Relaxed structures: AlW on amorphous HfSiO4

The learned potential PET-MAD made the oxide and the electrode by melting and quenching. DFT then relaxed the atoms toward forces of 0.1 eV/Å.

A periodic stack of oxide and electrode (Al38Hf19O76Si19W37), relaxed in r2SCAN:
189
Lattice="10.5 0 0 0 10.5 0 0 0 27.4239" pbc="T T T"
O 0.471 1.314 0.154
O 6.407 2.917 0.203
O 5.278 9.671 0.205
Si 9.525 2.102 0.305
O 1.55 9.323 0.378
Hf 5.256 1.332 0.846
Si 6.534 8.774 0.783
Hf 9.813 8.453 0.904
O 3.481 7.109 1.034
O 7.996 9.48 1.023
O 3.205 1.24 1.347
O 10.42 6.675 1.509
O 5.384 5.45 1.635
O 2.854 4.561 1.733
O 9.03 2.041 1.828
Hf 1.583 0.103 1.994
Si 3.826 5.851 1.964
Hf 6.629 4.054 2.106
O 6.536 0.748 2.184
O 8.454 4.893 2.194
O 5.993 8.252 2.225
O 4.991 2.753 2.296
O 10.169 9.883 2.271
O 8.41 7.461 2.562
Hf 3.106 2.873 2.684
Si 9.39 6.113 2.66
Hf 8.361 0.384 2.811
O 2.518 9.365 3.123
O 1.507 1.562 3.432
Si 7.059 7.916 3.386
O 3.599 6.215 3.51
O 6.296 4.247 4.047
O 7.526 9.278 4.115
O 9.955 6.1 4.166
O 6.547 6.825 4.393
O 8.801 0.786 4.726
O 3.27 2.76 4.66
Si 2.482 9.162 4.749
Si 2.179 1.618 5.01
Si 6.144 5.424 5.123
Si 3.452 6.493 5.093
O 1.028 8.582 5.143
O 2.782 0.148 5.346
O 3.617 8.115 5.256
O 2.034 6.041 5.726
O 4.671 5.672 5.769
Hf 0.264 6.863 5.83
Al 8.117 9.774 5.783
O 1.069 1.99 6.071
O 8.906 3.357 6.16
Hf 9.674 1.607 6.418
O 7.111 5.246 6.369
Si 8.409 4.592 7.036
O 9.604 5.704 7.132
Al 9.973 9.382 7.804
Al 7.207 8.136 7.883
Al 7.135 0.388 8.02
O 7.892 4.089 8.509
Al 4.891 7.107 8.534
W 9.553 7.052 8.946
Al 1.417 0.745 9.034
Al 2.43 6.756 9.209
W 9.249 1.114 9.289
Al 4.232 1.058 9.53
Al 6.251 3.533 9.454
Al 2.669 3.326 9.718
Al 5.8 9.417 9.744
Al 8.966 4.058 10.049
Al 6.893 6.143 10.004
W 8.524 9.219 10.044
Al 2.951 9.216 10.21
W 4.34 5.142 10.404
W 6.633 1.256 10.592
W 0.459 2.556 10.719
W 0.644 8.08 10.72
W 0.997 5.257 10.805
Al 5.078 7.585 11.239
Al 0.044 0.043 11.416
W 9.091 6.325 11.405
Al 2.446 1.202 11.556
W 4.63 2.786 11.687
W 8.671 1.874 11.97
W 7.086 4.021 12.137
W 2.818 6.933 12.133
Al 6.973 9.566 12.232
W 4.404 10.084 12.225
Al 9.91 4.114 12.594
W 9.281 8.485 12.701
W 2.314 3.829 12.776
Al 4.763 5.236 12.935
Al 6.997 6.85 12.855
W 1.816 9.441 13.083
Al 6.349 1.375 13.294
W 0.715 6.483 13.389
W 0.612 1.748 13.583
Al 3.283 1.396 13.889
Al 4.69 7.703 13.871
Al 8.998 0.227 14.145
W 8.851 5.915 14.361
Al 8.044 3.237 14.459
W 5.039 3.269 14.597
W 3.032 5.566 14.909
W 7.298 8.755 14.937
W 0.336 4.146 14.996
W 4.855 9.995 15.002
W 6.327 5.503 15.181
W 10.146 8.33 15.183
W 2.31 8.146 15.271
Al 1.374 0.141 15.734
W 2.463 3.007 15.801
W 7.096 1.151 15.873
W 9.846 1.858 16.098
W 5.019 7.427 16.434
W 0.366 6.142 16.505
W 4.57 1.477 16.593
W 8.752 4.405 16.8
Al 8.254 7.096 16.767
W 9.036 9.956 16.823
Al 4.248 4.617 17.049
Al 6.41 3.336 17.194
W 3.548 9.493 17.183
Al 2.729 6.802 17.603
Al 0.834 8.712 17.617
Al 6.293 9.597 17.565
Al 0.671 3.612 17.755
Al 6.503 5.729 18.034
Al 2.461 1.439 18.091
Al 8.142 1.684 18.394
Al 0.123 0.652 18.523
O 6.65 9.352 19.513
O 6.241 6.502 19.654
Si 6.679 7.92 20.319
Hf 6.676 0.529 20.81
O 8.193 7.727 20.885
O 2.675 6.348 20.992
O 4.816 0.94 21.117
O 5.454 4.377 21.179
Hf 4.627 6.204 21.255
O 0.11 6.967 21.391
O 10.174 9.572 21.351
O 5.54 7.983 21.46
Si 9.541 8.117 21.624
O 2.401 0.101 21.93
O 7.159 2.244 21.87
Si 1.388 6.139 21.925
O 0.996 4.602 22.137
Si 3.662 1.079 22.223
Si 6.364 3.688 22.27
O 3.055 2.562 22.427
O 7.43 9.943 22.382
O 0.059 2.006 22.485
Hf 0.648 0.077 22.7
O 7.787 4.456 22.652
Hf 8.815 2.836 23.071
O 4.428 6.109 23.196
O 9.229 8.246 23.315
Hf 1.564 3.279 23.477
O 1.636 6.714 23.473
Si 7.694 8.958 23.634
O 4.278 0.616 23.699
O 5.593 3.38 23.656
O 6.885 7.644 24.047
O 1.111 9.388 24.258
O 9.93 3.779 24.486
O 7.69 2.069 24.642
O 9.939 0.744 24.71
O 2.031 1.533 24.822
Hf 3.338 6.054 24.779
O 2.401 4.358 24.851
Hf 0.371 7.551 24.898
O 7.696 9.892 24.983
Si 3.58 0.983 25.096
Si 8.439 0.779 25.318
Hf 6.01 3.336 25.578
Hf 6.381 6.602 25.616
O 7.631 4.768 25.668
O 4.599 7.538 25.735
Si 9.282 4.561 25.783
O 5.024 5.048 25.768
O 9.86 6.059 25.778
O 2.062 7.345 25.938
O 4.623 1.812 26.049
O 3.087 10.221 26.009
Hf 0.984 10.491 26.031
O 10.096 8.861 26.339
O 8.501 1.123 26.881
O 9.57 3.588 27.064
Hf 3.421 8.433 27.074
O 6.956 7.543 27.221

A periodic stack of oxide and electrode (Al38Hf19O76Si19W37), relaxed in r2SCAN:
189
Lattice="10.5 0 0 0 10.5 0 0 0 26.987" pbc="T T T"
Hf 10.066 4.62 0.097
O 2.644 10.308 0.26
O 1.495 4.19 0.381
O 5.293 0.648 0.492
O 8.966 0.888 0.494
O 1.898 7.472 0.473
O 3.928 5.151 0.558
O 3.592 2.494 0.954
O 7.697 8.761 1.02
Si 2.916 4.02 1.084
Hf 5.863 9.271 1.052
Hf 1.307 9.297 1.246
Hf 8.779 7.222 1.536
O 9.882 3.033 1.745
Si 9.698 1.434 1.82
O 7.124 6.168 1.929
O 6.194 3.593 2.03
O 9.79 5.427 2.038
O 0.582 0.637 2.133
Hf 5.201 1.967 2.208
O 4.756 8.489 2.505
O 10.163 8.412 2.601
O 6.461 0.371 2.691
O 2.822 4.16 2.688
Si 6.631 4.95 2.856
O 2.586 9.851 3.115
O 8.858 1.293 3.211
Hf 9.762 4.115 3.589
Si 3.8 8.876 3.697
Si 7.628 0.381 3.826
O 7.869 4.45 3.786
O 5.358 5.447 3.756
O 4.657 2.012 4.108
Si 2.116 4.12 4.12
O 8.149 9.363 4.061
Hf 1.409 0.662 4.181
O 1.205 2.716 4.151
Si 9.656 8.723 4.157
O 0.916 5.212 4.258
O 3.018 7.684 4.473
O 0.104 9.872 4.779
O 9.585 7.303 4.899
O 4.616 9.655 4.868
O 7.203 1.18 5.154
O 3.31 4.33 5.178
Si 4.791 5.063 5.224
O 2.536 0.434 5.774
Hf 5.647 2.133 5.836
O 5.853 4.072 5.89
O 9.706 4.212 5.89
O 4.545 6.398 6.127
Si 3.18 7.269 6.052
Hf 10.453 6.104 6.228
Si 3.831 10.089 6.23
O 1.851 6.534 6.497
O 4.866 0.553 7.003
O 3.395 8.67 6.956
Al 9.632 3.473 7.616
Al 1.103 1.746 7.921
Al 9.866 8.221 8.338
Al 9.282 0.799 8.682
Al 5.773 0.873 8.683
Al 7.35 9.15 8.671
Al 7.848 4.941 8.839
Al 5.399 3.622 8.98
Al 3.204 2.418 9.059
Al 2.758 5.521 9.321
Al 10.345 5.698 9.268
Al 5.472 6.887 9.334
W 3.138 8.254 9.356
Al 1.11 10.351 9.773
W 7.752 2.536 9.892
Al 0.822 3.277 10.244
W 8.06 7.107 10.291
W 0.944 7.811 10.539
W 5.469 9.347 10.462
W 9.036 9.531 10.743
W 4.985 1.697 11.023
W 6.325 5.128 10.983
W 3.455 3.922 11.374
W 9.134 4.454 11.401
W 3.746 6.757 11.424
Al 7.232 0.543 11.624
W 3.117 9.539 11.554
W 9.655 1.676 11.733
Al 1.326 5.5 11.702
Al 2.247 1.483 11.839
W 6.628 7.868 12.317
Al 9.497 7.514 12.412
Al 6.865 3.04 12.455
W 0.592 9.849 12.467
Al 1.089 3.344 13.138
Al 5.226 10.475 13.059
W 5.105 5.289 13.309
Al 7.707 5.632 13.384
W 1.688 7.661 13.424
W 4.286 2.704 13.478
W 8.624 9.8 13.574
Al 4.327 8.047 13.683
Al 9.037 3.326 13.924
W 10.309 5.616 13.907
Al 2.684 10.328 14.078
W 2.643 5.317 14.313
W 7.39 1.317 14.516
W 0.012 1.154 14.556
W 8.661 7.659 14.985
W 6.51 3.783 15.087
W 6.409 9.301 15.165
W 2.497 2.343 15.416
W 5.997 6.619 15.411
W 0.551 9.151 15.4
Al 4.823 1.018 15.502
W 0.42 3.844 15.757
W 3.308 7.269 15.974
W 8.544 5.252 16.112
W 4.264 4.189 16.183
W 0.766 6.714 16.162
Al 8.812 10.23 16.366
W 8.706 2.513 16.533
W 2.504 0.007 16.638
Al 0.506 1.431 17.262
Al 6.705 0.729 17.435
W 6.888 7.959 17.367
Al 2.373 5.154 17.622
Al 4.626 9.359 17.576
Al 9.399 7.653 17.682
Al 3.89 1.952 17.775
Al 6.305 3.452 17.787
Al 5.086 6.07 17.967
Al 1.605 8.512 18.01
Al 10.314 4.959 18.058
Al 7.682 5.654 18.755
O 1.143 8.928 19.795
O 0.442 1.219 20.088
O 8.093 5.224 20.648
Si 0.648 10.228 20.663
O 4.941 3.107 20.792
O 10.347 3.768 20.791
O 10.394 6.515 20.826
Si 0.673 2.434 21.199
O 2.272 2.725 21.19
Hf 6.17 4.572 21.292
Si 9.619 5.169 21.255
O 9.789 9.54 21.355
Si 3.794 2.484 21.728
Hf 0.913 7.869 21.857
O 4.04 0.902 21.97
O 4.933 5.886 21.97
O 1.605 10.12 21.982
O 2.932 8.144 22.073
O 0.086 1.737 22.555
O 1.65 6.12 22.839
O 9.691 5.155 22.9
O 6.972 4.121 23.023
O 3.941 3.304 23.13
Hf 8.927 9.684 23.146
Hf 3.411 9.97 23.086
O 7.286 0.344 23.187
Hf 3.69 6.71 23.212
O 7.704 8.13 23.255
O 4.952 8.396 23.612
O 1.273 3.667 23.661
Si 0.637 5.111 23.666
O 10.497 8.293 23.687
Si 6.445 8.077 24.277
Hf 0.918 1.855 24.365
O 2.334 0.373 24.514
Si 6.56 0.397 24.624
O 4.944 0.58 24.643
O 9.679 0.383 24.735
Si 3.845 3.716 24.682
O 3.574 5.33 24.788
Hf 6.852 4.619 24.907
O 6.314 6.565 24.871
O 2.555 7.693 24.909
O 0.459 5.605 25.194
O 6.787 9.373 25.28
O 2.788 2.708 25.412
O 5.284 3.504 25.406
O 7.424 1.484 25.514
Hf 0.588 7.695 25.605
O 10.13 2.526 25.838
Si 9 1.318 25.916
O 8.296 4.346 26.146
Hf 3.7 1.067 26.274
Hf 3.526 6.797 26.527
O 0.113 9.242 26.722
O 9.627 6.719 26.831
O 4.885 8.108 26.782

A periodic stack of oxide and electrode (Al38Hf19O76Si19W37), relaxed in r2SCAN:
189
Lattice="10.5 0 0 0 10.5 0 0 0 27.283" pbc="T T T"
O 5.585 9.609 0.163
Hf 1.055 2.63 0.414
O 3.562 5.509 0.352
O 9.719 2.022 0.591
Hf 10.276 6.137 0.595
O 1.278 7.462 0.734
Si 2.119 8.847 0.832
O 8.116 9.599 0.96
O 5.673 7.146 1.291
Si 5.169 8.69 1.439
O 8.947 7 1.625
O 3.557 8.629 1.602
O 1.286 9.966 1.677
O 0.244 4.561 1.908
O 2.208 2.312 2.014
O 7.524 2.651 1.991
Hf 4.573 5.691 1.954
O 4.696 3.446 2.308
Hf 8.21 8.512 2.708
O 6.052 9.175 2.71
Si 3.543 2.283 2.844
Si 6.285 3.304 2.804
O 4.463 0.984 2.865
O 6.474 4.937 2.965
Si 0.615 10.097 3.167
O 10.377 1.032 3.353
O 3.349 6.2 3.351
O 10.001 8.964 3.373
Si 10.499 4.796 3.492
O 8.911 4.714 3.844
Hf 8.654 1.772 3.855
O 0.741 6.166 3.944
O 7.736 0.067 3.982
O 7.592 7.088 4.073
Hf 5.669 0.128 4.186
O 6.462 2.478 4.175
Si 7.509 5.518 4.235
O 1.828 9.999 4.256
O 3.211 2.729 4.382
O 0.658 3.58 4.366
Si 2.255 6.316 4.542
O 4.367 9.271 4.744
Si 2.046 3.512 5.207
Si 2.85 9.211 5.235
O 2.37 7.67 5.383
O 6.882 4.822 5.538
O 2.501 5.031 5.509
O 8.706 2.381 5.718
O 5.363 1.125 5.969
Hf 6.391 3.013 6.37
O 1.908 2.643 6.57
O 2.831 9.968 6.688
Hf 3.61 1.403 7.031
O 4.579 3.311 7.136
Al 9.254 2.554 7.434
Al 0.21 5.563 7.976
Al 8.777 7.989 8.32
Al 1.605 3.22 8.363
Al 0.899 7.965 8.457
Al 6.162 8.661 8.537
Al 8.515 0.278 8.574
Al 8.234 5.29 8.671
W 3.498 9.475 8.716
Al 5.677 0.728 8.988
Al 4.166 3.45 8.981
W 7.411 2.769 9.177
Al 0.386 1.156 9.428
W 2.314 5.663 9.63
Al 5.917 5.139 9.709
W 3.028 1.133 9.876
W 10.058 3.811 9.908
W 10.093 6.487 10.515
W 2.325 8.098 10.541
W 9.953 9.293 10.498
W 7.456 7.205 10.568
W 4.88 7.51 10.574
W 7.361 9.826 10.756
W 5.712 2.517 11.025
W 8.645 1.61 11.121
Al 1.945 3.552 11.15
Al 4.771 10.186 11.307
W 7.823 4.563 11.473
W 4.01 5.157 11.513
W 0.637 1.557 12.138
Al 2.359 10.152 12.182
Al 3.639 1.916 12.523
W 1.617 6.007 12.5
W 10.144 4.226 12.59
W 0.626 8.426 12.766
W 8.938 7.031 12.855
W 3.717 7.873 12.899
Al 8.99 10.072 12.953
W 6.529 1.038 13.109
Al 6.098 6.276 13.086
W 6.396 8.86 13.076
W 5.593 3.706 13.53
Al 8.903 2.112 13.717
W 2.073 3.489 14.043
Al 4.234 10.199 14.065
Al 8.101 4.723 14.224
W 1.063 0.607 14.469
W 3.543 5.56 14.473
W 0.05 6.094 14.688
W 4.178 2.141 15.11
W 2.195 8.116 15.057
Al 10.009 8.84 15.058
W 7.814 7.285 15.256
W 5.144 7.88 15.382
Al 6.867 10.227 15.411
W 10.119 3.457 15.57
W 7.089 2.55 15.663
W 5.927 5.203 15.683
Al 9.511 0.936 16.139
W 1.579 5.012 16.455
Al 3.486 10.232 16.524
Al 1.808 2.264 16.562
W 8.679 5.206 16.875
Al 3.921 3.957 17.09
Al 3.588 6.585 17.05
Al 0.966 9.801 17.061
Al 0.293 7.203 17.158
Al 8.621 8.836 17.416
Al 5.135 1.582 17.536
Al 6.578 6.845 17.7
Al 5.767 9.321 17.75
Al 7.565 0.751 17.948
Al 8.976 2.862 18.026
Al 6.465 3.909 18.005
Al 0.39 4.688 18.653
O 0.943 5.213 20.361
O 0.406 8.225 20.532
Si 0.4 6.661 20.969
O 8.611 9.53 21.13
O 5.939 9.909 21.06
O 3.219 0.295 21.163
O 9.357 6.295 21.175
O 0.555 0.11 21.574
O 1.787 2.527 21.554
O 6.165 4.681 21.579
Si 10.161 9.256 21.597
O 4.006 8.335 21.786
Si 7.191 9.136 21.783
Si 4.439 9.884 21.752
Si 1.907 0.95 21.873
O 6.962 7.538 22.045
Hf 7.768 5.618 22.068
O 1.41 6.647 22.295
Hf 1.431 4.314 22.422
O 3.284 4.992 22.394
O 8.609 3.912 22.82
Hf 5.006 4.217 23.088
O 10.041 8.527 23.051
O 8.135 1.185 23.245
Hf 3.469 7.086 23.205
O 4.648 10.489 23.256
O 5.863 2.499 23.426
O 7.024 9.486 23.396
O 0.005 2.371 23.521
O 2.111 0.868 23.577
Si 8.878 2.518 23.58
O 5.21 6.134 23.749
O 0.126 5.263 23.803
O 2.145 8.659 23.906
O 7.779 6.08 24.122
Hf 6.366 0.816 24.195
O 2.122 3.446 24.241
Hf 0.608 7.308 24.223
Hf 6.496 7.721 24.302
Si 1.316 2.046 24.444
O 4.595 8.348 24.69
O 2.385 6.326 24.819
Hf 3.33 9.908 24.945
O 8.578 2.968 25.15
Hf 9.114 5.01 25.117
O 4.546 3.94 25.191
O 4.587 1.135 25.506
O 1.101 1.556 25.923
O 10.011 6.732 25.854
O 7.304 8.474 25.904
Hf 2.785 4.777 26.004
O 7.343 0.639 26.126
Si 4.615 2.616 26.222
O 2.482 9.448 26.647
O 0.908 4.403 26.685
O 3.171 2.866 26.924
Si 7.171 9.712 26.963
O 5.968 2.838 27.055
O 8.65 4.645 27.057
Hf 8.019 2.674 27.178

A periodic stack of oxide and electrode (Al38Hf19O76Si19W37), relaxed in r2SCAN:
189
Lattice="10.5 0 0 0 10.5 0 0 0 26.9915" pbc="T T T"
O 8.876 2.266 0.001
Hf 4.329 2.143 0.098
O 9.401 6.68 0.18
O 3.328 0.055 0.322
Si 10.441 2.041 0.302
O 0.191 0.43 0.432
O 6.201 2.429 0.561
Si 7.698 2.94 0.887
O 7.886 4.514 0.881
O 1.508 5.155 0.872
O 6.951 7.727 0.876
Hf 0.526 6.924 1.109
O 9.615 8.815 1.37
O 3.276 2.516 1.7
O 0.347 2.714 1.741
O 1.544 9.02 1.675
Si 0.156 9.982 1.744
Si 3.058 9.779 1.756
O 3.754 5.475 1.931
Hf 8.081 6.222 1.871
O 4.198 8.702 2.018
Hf 2.125 3.893 2.313
O 8.011 2.242 2.398
O 6.531 10.38 2.542
O 9.97 6.191 2.735
O 2.852 0.278 2.996
O 10.363 0.305 3.063
Si 6.907 1.278 3.2
O 7.137 5.202 3.291
O 7.625 7.819 3.393
Hf 5.632 8.726 3.418
Si 3.692 5.862 3.544
O 2.026 6.053 3.69
O 5.675 2.107 3.755
Hf 9.966 2.153 3.78
O 0.958 3.598 3.933
O 4.719 6.971 4.014
O 3.827 4.341 4.165
O 7.982 1.005 4.462
Si 3.232 0.164 4.597
O 9.085 4.009 4.589
Hf 0.28 5.391 4.651
O 4.66 9.901 4.653
Si 7.674 4.885 4.758
Si 8.298 7.923 4.87
O 9.807 8.415 5.15
O 3.233 1.664 5.246
Hf 4.898 3.087 5.313
O 8.391 6.316 5.345
O 2.089 9.79 5.329
O 7.214 9.104 5.438
O 0.373 1.526 5.473
O 6.527 4.207 5.637
Si 7.502 0.203 5.843
O 1.09 4.675 6.247
Hf 0.365 9.816 6.201
Hf 1.734 2.83 6.549
O 8.902 0.144 6.641
O 6.413 1.145 6.565
O 3.732 3.386 6.996
Al 9.447 1.511 7.703
Al 9.002 3.942 8.105
Al 6.462 1.727 8.364
Al 8.512 6.47 8.527
Al 1.337 8.268 8.605
Al 4.321 3.586 8.755
Al 3.054 6.05 8.819
Al 0.55 5.609 8.886
Al 5.988 7.301 8.864
Al 0.612 2.639 9.2
Al 10.414 10.467 9.444
W 6.859 4.093 9.607
Al 5.302 10.402 9.737
Al 3.058 1.318 10.022
Al 7.912 9.604 9.987
Al 3.639 8.216 10.074
W 8.5 2.062 10.179
W 2.385 3.924 10.595
W 9.87 7.825 10.619
W 4.847 5.76 10.725
W 9.756 4.367 10.822
Al 7.57 6.389 10.928
W 1.629 9.53 11.104
W 1.599 6.475 11.3
W 5.839 8.457 11.405
Al 4.83 2.755 11.502
W 0.994 1.645 11.658
Al 9.57 0.014 11.96
Al 6.941 0.505 12.098
W 6.959 4.111 12.155
W 4.168 0.15 12.328
W 8.16 8.385 12.64
W 0.969 4.021 12.833
W 3.516 5.075 12.776
W 3.248 8.132 12.798
W 9.293 5.838 12.905
W 8.856 2.505 13.048
Al 0.308 8.304 13.062
W 6.023 6.47 13.227
Al 1.762 10.428 13.547
W 3.238 2.257 13.698
Al 1.441 6.325 14.102
W 6.036 9.097 14.102
W 6.13 1.857 14.214
W 8.541 10.371 14.446
W 0.377 1.881 14.595
Al 5.072 4.422 14.741
W 7.748 4.574 14.7
W 10.188 4.365 15.12
Al 3.84 6.998 15.079
W 3.921 10.232 15.059
W 9.591 7.254 15.224
W 2.433 4.121 15.29
W 1.379 8.741 15.546
W 6.524 6.521 15.822
Al 8.41 2.177 15.872
W 6.441 0.255 16.228
W 2.195 1.306 16.343
W 4.493 2.442 16.328
W 10.185 10.377 16.55
W 1.154 5.83 16.775
Al 7.97 8.656 16.768
Al 6.648 4.018 17.023
Al 5.218 8.404 17.087
Al 0.272 2.881 17.222
W 4.395 5.56 17.207
Al 8.891 5.628 17.283
Al 4.24 0.26 17.831
Al 2.779 7.583 17.827
Al 2.565 3.716 17.927
Al 0.039 8.003 17.856
Al 1.794 9.991 18.13
Al 6.679 1.742 18.277
Al 6.596 6.252 18.567
Al 4.96 3.739 18.899
O 10.278 8.085 19.816
O 8.071 9.589 20.335
O 6.609 1.254 20.419
O 4.797 3.173 20.64
Si 9.545 9.241 20.792
O 0.359 5.748 21.211
Si 0.474 7.31 21.175
Si 6.929 10.331 21.212
O 1.723 3.204 21.308
O 5.599 9.404 21.289
O 0.002 10.404 21.289
Si 6.115 2.531 21.366
O 7.316 3.529 21.701
O 1.713 8.155 21.694
O 9.658 8.065 22.049
O 2.922 0.594 22.145
Hf 3.307 2.538 22.174
Hf 1.098 4.546 22.624
O 3.209 4.874 22.581
O 4.476 7.251 22.555
Si 5.55 8.457 22.623
Hf 1.454 9.993 22.622
O 7.478 0.197 22.681
O 5.411 2.019 22.748
O 7.017 7.839 22.78
Si 4.236 5.845 23.332
O 10.393 3.278 23.643
Hf 7.316 4.139 23.573
O 5.604 5.11 23.719
O 8.709 5.47 23.758
Hf 8.63 7.381 23.782
O 2.348 2.849 23.929
O 0.962 6.359 23.898
O 5.176 9.483 23.861
O 0.788 0.696 24.094
Hf 6.573 0.815 24.383
Si 0.893 2.269 24.432
O 2.308 8.782 24.374
O 7.314 2.583 24.712
O 3.439 6.335 24.739
Si 1.978 7.201 24.776
O 9.665 8.526 25.045
O 4.709 1.015 25.367
O 7.264 7.478 25.438
Hf 3.869 9.694 25.419
O 7.451 10.276 25.833
O 0.841 2.518 26.053
O 3.67 3.793 26.306
O 4.83 8.309 26.316
O 1.896 7.182 26.419
Si 6.075 7.295 26.545
Hf 8.511 8.8 26.569
O 5.437 5.86 26.729
Hf 3.469 5.602 26.876

A periodic stack of oxide and electrode (Al38Hf19O76Si19W37), relaxed in r2SCAN:
189
Lattice="10.5 0 0 0 10.5 0 0 0 27.8281" pbc="T T T"
Hf 8.386 6.042 0.087
O 4.475 8.375 0.145
O 10.138 2.867 0.306
O 7.149 4.592 0.502
Si 5.841 3.715 0.827
O 4.457 4.656 0.902
O 9.501 10.495 1.17
Hf 1.005 6.64 1.282
O 3.108 6.621 1.374
Si 1.784 9.864 1.646
O 7.745 7.321 1.651
Si 4.709 8.945 1.686
O 9.804 5.692 1.817
O 6.057 9.853 1.775
Hf 10.046 1.842 1.939
Hf 7.938 9.312 1.858
O 0.81 8.58 1.992
O 1.845 4.564 2.072
Si 3.368 5.158 2.059
O 3.332 9.693 2.063
O 1.326 0.847 2.17
O 6.019 3.025 2.264
O 8.233 1.704 2.776
O 4.961 7.796 2.78
Si 7.245 2.873 3.351
O 8.074 4.282 3.414
O 1.355 6.658 3.383
O 4.03 5.071 3.514
Hf 8.198 6.303 3.471
O 8.951 8.568 3.517
O 0.34 2.68 3.677
Hf 0.529 4.786 3.782
O 1.502 9.78 4.112
Hf 0.333 8.204 4.238
Hf 1.713 1.207 4.446
O 9.787 6.187 4.637
O 3.557 1.782 4.702
O 6.746 6.621 4.699
Hf 5.123 7.634 4.693
O 6.588 2.461 4.765
O 1.928 4.556 5.102
Si 3.436 5.137 5.077
O 3.597 6.683 5.487
O 5.573 9.393 5.451
Hf 4.982 2.426 5.872
O 4.434 4.264 5.956
O 1.32 0.709 6.3
O 0.484 8.653 6.289
O 3.221 9.327 6.428
Si 4.743 9.751 6.789
Si 1.682 9.737 7.004
O 4.766 0.837 7.198
Al 10.072 8.339 7.966
O 5.523 9.021 8.03
Al 9.629 3.141 8.113
Al 9.799 5.653 8.313
Al 8.704 0.651 8.37
Al 7.422 8.899 8.526
Al 7.206 5.104 8.675
Al 4.268 1.61 8.868
Al 3.1 6.334 8.94
Al 1.332 1.321 9.28
W 4.701 4.171 9.399
W 1.821 9.154 9.435
Al 6.963 2.599 9.635
Al 5.15 9.489 9.812
W 1.108 4.163 9.861
W 0.75 6.892 10.097
W 5.692 6.404 10.387
Al 8.509 7.419 10.399
W 10.048 9.795 10.399
Al 9.64 2.097 10.551
W 7.551 0.158 10.78
W 8.874 4.721 10.875
Al 3.074 0.068 11.063
Al 3.101 2.755 11.075
W 3.608 7.865 11.22
W 5.306 1.276 11.408
W 2.93 5.373 11.428
W 5.462 4.165 11.789
Al 6.368 8.555 11.915
Al 7.534 2.537 12.295
Al 1.268 8.84 12.319
W 0.863 3.32 12.379
W 0.053 5.992 12.406
W 7.614 6.306 12.698
Al 9.739 0.915 12.803
W 9.094 8.7 12.806
W 5.013 6.54 13.341
W 4.13 9.422 13.284
Al 2.715 1.314 13.435
W 6.865 0.194 13.464
W 3.158 4.004 13.643
Al 9.231 4 13.646
Al 2.503 6.837 13.692
Al 5.29 2.308 14.045
Al 6.712 4.39 14.297
W 6.747 8.429 14.62
W 0.553 2.186 14.876
W 0.489 8.031 14.913
W 7.954 2.08 15.024
Al 0.923 4.992 14.984
W 8.982 6.361 15.017
W 9.468 10.111 15.005
W 1.967 10.261 15.43
W 4.768 0.112 15.469
W 3.96 7.973 15.707
W 3.716 5.331 15.805
W 3.279 2.481 15.893
W 6.358 6.267 15.948
W 9.1 4.012 16.3
Al 7.249 0.09 16.52
W 5.728 3.726 16.745
W 8.568 8.38 16.694
Al 9.841 1.291 17.17
Al 0.98 3.572 17.324
Al 2.02 6.75 17.275
W 5.916 8.464 17.262
Al 9.986 6.279 17.548
Al 0.524 9.221 17.457
W 2.018 1.082 17.582
Al 4.886 1.318 17.858
Al 7.559 2.317 17.91
Al 3.335 9.386 17.851
Al 3.421 3.799 18.303
Al 7.647 4.929 18.267
Al 5.252 6.029 18.448
Al 7.759 7.414 18.907
O 5.099 5.941 20.277
O 9.974 9.637 20.578
O 8.158 7.575 20.69
O 2.105 1.081 21.179
Hf 3.759 4.744 21.215
Si 9.495 8.306 21.335
O 7.693 4.236 21.37
Hf 6.855 5.976 21.402
Hf 0.209 0.738 21.454
O 9.549 2.301 21.491
O 0.211 7.264 21.453
O 4.043 2.857 21.587
O 2.125 5.584 21.727
Si 9.018 3.678 22.128
O 10.178 4.777 22.077
Si 3.267 1.58 22.196
Si 0.696 5.994 22.329
O 4.311 0.413 22.583
O 5.197 5.452 22.725
O 9.05 8.738 22.824
O 6.43 8.926 23.068
O 7.603 6.57 23.173
O 0.332 0.206 23.311
Si 7.744 8.123 23.538
O 2.514 2.039 23.577
O 8.614 3.477 23.699
O 7.021 1.376 23.836
Hf 5.649 0.019 23.919
O 0.782 6.34 23.915
O 3.373 4.373 24.016
Si 4.914 4.892 24.252
Si 7.356 2.808 24.507
O 6.013 3.722 24.521
Si 2.491 3.188 24.701
Si 0.746 10.334 24.8
O 0.961 3.502 25.05
O 8.019 8.442 25.11
O 2.322 10.339 25.092
O 0.251 8.838 25.368
O 4.745 0.941 25.515
O 4.774 5.808 25.581
Hf 0.754 6.849 25.79
O 5.602 9.145 25.771
O 10.389 0.715 25.933
O 8.029 2.668 25.966
O 2.718 7.806 26.035
O 3.226 2.939 26.141
Hf 9.89 3.259 26.233
O 9.633 5.272 26.434
Si 6.986 8.48 26.359
Hf 3.561 9.747 26.499
Si 4.322 1.919 26.745
O 6.915 6.986 26.945
Hf 3.763 6.541 27.134
O 1.812 5.834 27.222
Hf 10.049 9.639 27.215
O 5.538 2.699 27.449
O 7.912 9.32 27.473
O 10.18 7.543 27.564
O 3.696 0.814 27.732
O 1.588 9.759 27.816
